Relaxed structures from a DFT study of an adlayer of acac on Ru(10-15)

They can include metastable forms and reference structures, such as a clean host or a free molecule. Learned potentials proposed many of the starting structures, and made any amorphous part.

A slab (C40H56O16Ru100), relaxed in rev-vdW-DF2 with the first 50 atoms held:
212
Lattice="14.2115 0 0 -6.4626 11.9131 0 0 0 27.5" pbc="T T F"
Ru 7.378 0.919 6
Ru 6.086 3.301 6
Ru 4.793 5.684 6
Ru 3.501 8.067 6
Ru 2.208 10.449 6
Ru 0.273 0.148 6.134
Ru -1.02 2.53 6.134
Ru -2.312 4.913 6.134
Ru -3.605 7.296 6.134
Ru -4.897 9.678 6.134
Ru 4.793 1.058 6.803
Ru 3.501 3.441 6.803
Ru 2.208 5.824 6.803
Ru 0.916 8.206 6.803
Ru -0.377 10.589 6.803
Ru 11.899 0.287 6.937
Ru 10.607 2.67 6.937
Ru 9.314 5.053 6.937
Ru 8.022 7.435 6.937
Ru 6.729 9.818 6.937
Ru 2.208 1.198 7.607
Ru 0.916 3.581 7.607
Ru -0.377 5.963 7.607
Ru -1.669 8.346 7.607
Ru -2.962 10.729 7.607
Ru 9.314 0.427 7.741
Ru 8.022 2.81 7.741
Ru 6.729 5.192 7.741
Ru 5.437 7.575 7.741
Ru 4.144 9.957 7.741
Ru -0.377 1.338 8.41
Ru -1.669 3.72 8.41
Ru -2.962 6.103 8.41
Ru -4.254 8.485 8.41
Ru -5.547 10.868 8.41
Ru 6.729 0.567 8.544
Ru 5.437 2.949 8.544
Ru 4.144 5.332 8.544
Ru 2.852 7.714 8.544
Ru 1.559 10.097 8.544
Ru 11.25 1.477 9.214
Ru 9.957 3.86 9.214
Ru 8.665 6.242 9.214
Ru 7.372 8.625 9.214
Ru 6.08 11.008 9.214
Ru 4.144 0.706 9.348
Ru 2.852 3.089 9.348
Ru 1.559 5.471 9.348
Ru 0.267 7.854 9.348
Ru -1.026 10.237 9.348
Ru 8.668 1.625 10.012
Ru 7.384 3.993 10.015
Ru 6.085 6.378 10.012
Ru 4.781 8.76 10.011
Ru 3.499 11.146 9.983
Ru 1.574 0.866 10.139
Ru 0.273 3.248 10.142
Ru -1.024 5.619 10.148
Ru -2.325 7.985 10.118
Ru -3.607 10.394 10.124
Ru 6.078 1.749 10.807
Ru 4.786 4.14 10.802
Ru 3.489 6.511 10.809
Ru 2.192 8.89 10.772
Ru 0.888 11.303 10.792
Ru 13.181 0.989 10.942
Ru 9.282 8.123 10.945
Ru 8.027 10.512 10.934
Ru 11.897 3.375 10.994
Ru 10.621 5.741 10.98
Ru 3.483 1.918 11.616
Ru 2.208 4.249 11.647
Ru 0.896 6.624 11.591
Ru -0.434 9.041 11.551
Ru -1.688 11.39 11.587
Ru 10.592 1.105 11.695
Ru 9.301 3.503 11.72
Ru 8.025 5.878 11.696
Ru 6.725 8.268 11.684
Ru 5.434 10.66 11.691
Ru -3.061 9.166 12.319
Ru -4.274 11.598 12.347
Ru 0.881 2.044 12.361
Ru -0.409 4.463 12.367
Ru -1.668 6.839 12.373
Ru 2.799 10.779 12.415
Ru 7.995 1.233 12.5
Ru 6.665 3.611 12.472
Ru 5.377 6.023 12.458
Ru 4.048 8.426 12.486
Ru 9.941 6.929 13.139
Ru 8.557 9.294 13.134
Ru 7.393 11.697 13.079
Ru 12.497 2.084 13.167
Ru 11.237 4.596 13.203
Ru 1.487 8.491 13.228
Ru 5.355 1.28 13.312
Ru 4.198 3.794 13.331
Ru 2.83 6.136 13.306
Ru 0.183 10.802 13.297
H -2.651 10.22 13.809
O 3.413 0.424 14.142
O -0.408 8.012 14.135
H 2.361 10.538 14.225
O 1.549 2.499 14.338
H 6.123 7.486 14.259
O 6.212 4.039 14.433
O 1.084 5.434 14.41
H 7.601 6.506 14.427
O 4.565 9.087 14.388
O 8.658 1.246 14.485
H -1.038 3.325 14.454
C -0.776 9.293 14.481
C 3.333 11.102 14.533
H -2.759 8.521 14.646
C -2.242 9.483 14.595
C 6.823 7.042 14.999
C 4.326 10.188 14.991
H 0.979 0.115 15.114
C -0.635 2.45 15.103
H 8.614 4.86 15.074
O 3.678 6.547 15.14
O 7.952 9.146 15.105
C 9.304 0.394 15.162
O 11.562 1.49 15.158
O 10.12 7.222 15.156
O 5.918 1.359 15.339
C 0.763 2.501 15.33
H 8.578 3.126 15.346
O 11.031 4.383 15.269
H -1.236 5.948 15.301
O 1.933 8.695 15.286
H -4.643 10.513 15.31
C 3.101 0.279 15.391
C 0.018 10.039 15.47
H -2.515 10.052 15.49
O 3.824 3.758 15.648
C 6.72 4.081 15.616
C 0.851 5.749 15.638
H 6.264 6.359 15.641
C 8.187 4.083 15.725
H 6.205 10.809 15.713
C -4.663 11.545 15.683
C 12.627 1.721 15.837
C 7.43 8.162 15.769
C 1.175 9.427 16.001
C -0.56 5.648 16.113
C 5.254 10.43 16.124
H -0.55 10.691 16.135
C 3.125 6.55 16.29
C 5.268 1.056 16.395
H -0.806 4.61 16.38
C -3.797 7.144 16.4
C 3.952 0.574 16.459
C 10.859 4.681 16.502
C 9.167 0.591 16.643
H 2.392 2.77 16.59
C 1.805 6.178 16.563
H 5.505 9.476 16.598
C 1.331 2.573 16.706
C 4.513 3.948 16.698
C 5.904 4.155 16.737
H -4.916 11.496 16.747
H 8.494 4.252 16.762
H -4.275 9.217 16.83
H 8.213 0.117 16.909
H 9.072 1.655 16.875
H 4.889 11.132 16.866
H -0.729 6.285 16.991
H 10.742 2.613 17.065
C 10.645 5.943 17.061
H 13.485 0.273 17.213
C 12.848 1.172 17.219
H 4.234 8.114 17.21
C 7.378 8.084 17.165
C -3.65 8.407 17.212
H -2.591 8.723 17.186
H 9.945 0.134 17.255
H 1.18 1.633 17.25
H 0.853 3.377 17.287
C 3.979 7.067 17.417
H 3.552 0.375 17.454
C 10.944 3.575 17.527
H 4.924 6.512 17.459
H 7.021 7.126 17.548
C 1.514 9.518 17.465
H 6.889 1.799 17.619
H 1.45 6.33 17.583
H 2.586 9.707 17.616
H 11.897 0.898 17.686
C 6 1.172 17.718
H 6.389 4.27 17.706
H -0.876 1.919 17.854
H 1.286 8.541 17.921
O 7.902 10.285 17.934
H 11.95 3.557 17.974
H 2.891 4.465 18.049
H 0.921 10.28 17.983
H 6.302 0.169 18.061
C 3.83 3.902 18.063
H 10.696 5.992 18.151
C 7.624 9.088 18.155
H 3.583 2.862 18.328
H 10.232 3.752 18.347
H -3.907 8.218 18.262
H 3.472 7 18.388
H 5.346 1.585 18.497
H 4.49 4.306 18.842
C 7.448 8.646 19.606
H 7.617 7.569 19.748
H 6.418 8.873 19.928
H 8.128 9.223 20.246

A slab (Ru100), relaxed in rev-vdW-DF2 with the first 50 atoms held:
100
Lattice="14.2115 0 0 -6.4626 11.9131 0 0 0 27.5" pbc="T T F"
Ru 7.378 0.919 6
Ru 6.086 3.301 6
Ru 4.793 5.684 6
Ru 3.501 8.067 6
Ru 2.208 10.449 6
Ru 0.273 0.148 6.134
Ru -1.02 2.53 6.134
Ru -2.312 4.913 6.134
Ru -3.605 7.296 6.134
Ru -4.897 9.678 6.134
Ru 4.793 1.058 6.803
Ru 3.501 3.441 6.803
Ru 2.208 5.824 6.803
Ru 0.916 8.206 6.803
Ru -0.377 10.589 6.803
Ru 11.899 0.287 6.937
Ru 10.607 2.67 6.937
Ru 9.314 5.053 6.937
Ru 8.022 7.435 6.937
Ru 6.729 9.818 6.937
Ru 2.208 1.198 7.607
Ru 0.916 3.581 7.607
Ru -0.377 5.963 7.607
Ru -1.669 8.346 7.607
Ru -2.962 10.729 7.607
Ru 9.314 0.427 7.741
Ru 8.022 2.81 7.741
Ru 6.729 5.192 7.741
Ru 5.437 7.575 7.741
Ru 4.144 9.957 7.741
Ru -0.377 1.338 8.41
Ru -1.669 3.72 8.41
Ru -2.962 6.103 8.41
Ru -4.254 8.485 8.41
Ru -5.547 10.868 8.41
Ru 6.729 0.567 8.544
Ru 5.437 2.949 8.544
Ru 4.144 5.332 8.544
Ru 2.852 7.714 8.544
Ru 1.559 10.097 8.544
Ru 11.25 1.477 9.214
Ru 9.957 3.86 9.214
Ru 8.665 6.242 9.214
Ru 7.372 8.625 9.214
Ru 6.08 11.008 9.214
Ru 4.144 0.706 9.348
Ru 2.852 3.089 9.348
Ru 1.559 5.471 9.348
Ru 0.267 7.854 9.348
Ru -1.026 10.237 9.348
Ru 8.674 1.622 10.012
Ru 7.381 4.005 10.012
Ru 6.089 6.387 10.012
Ru 4.796 8.77 10.012
Ru 3.504 11.152 10.012
Ru 1.57 0.851 10.112
Ru 0.277 3.233 10.113
Ru -1.016 5.616 10.113
Ru -2.308 7.998 10.113
Ru -3.6 10.381 10.112
Ru 6.076 1.756 10.8
Ru 4.784 4.139 10.799
Ru 3.491 6.522 10.8
Ru 2.198 8.904 10.799
Ru 0.906 11.287 10.799
Ru 13.17 0.977 10.936
Ru 11.877 3.36 10.936
Ru 10.585 5.742 10.936
Ru 9.292 8.125 10.936
Ru 8 10.507 10.936
Ru 10.585 1.116 11.742
Ru 3.474 1.886 11.652
Ru 9.293 3.498 11.742
Ru 2.182 4.268 11.653
Ru 8 5.881 11.742
Ru 0.889 6.651 11.652
Ru 6.708 8.263 11.742
Ru -0.403 9.033 11.653
Ru 5.415 10.646 11.742
Ru -1.696 11.416 11.652
Ru 0.875 2.02 12.329
Ru -0.417 4.403 12.329
Ru -1.71 6.785 12.329
Ru -3.003 9.168 12.329
Ru -4.294 11.551 12.329
Ru 7.968 1.242 12.472
Ru 6.676 3.624 12.472
Ru 5.384 6.007 12.472
Ru 4.091 8.39 12.472
Ru 2.799 10.772 12.472
Ru 12.59 2.204 13.084
Ru 11.298 4.587 13.085
Ru 10.004 6.969 13.084
Ru 8.712 9.352 13.084
Ru 7.42 11.735 13.084
Ru 5.484 1.432 13.237
Ru 4.191 3.815 13.236
Ru 2.899 6.197 13.236
Ru 1.606 8.58 13.236
Ru 0.314 10.962 13.236
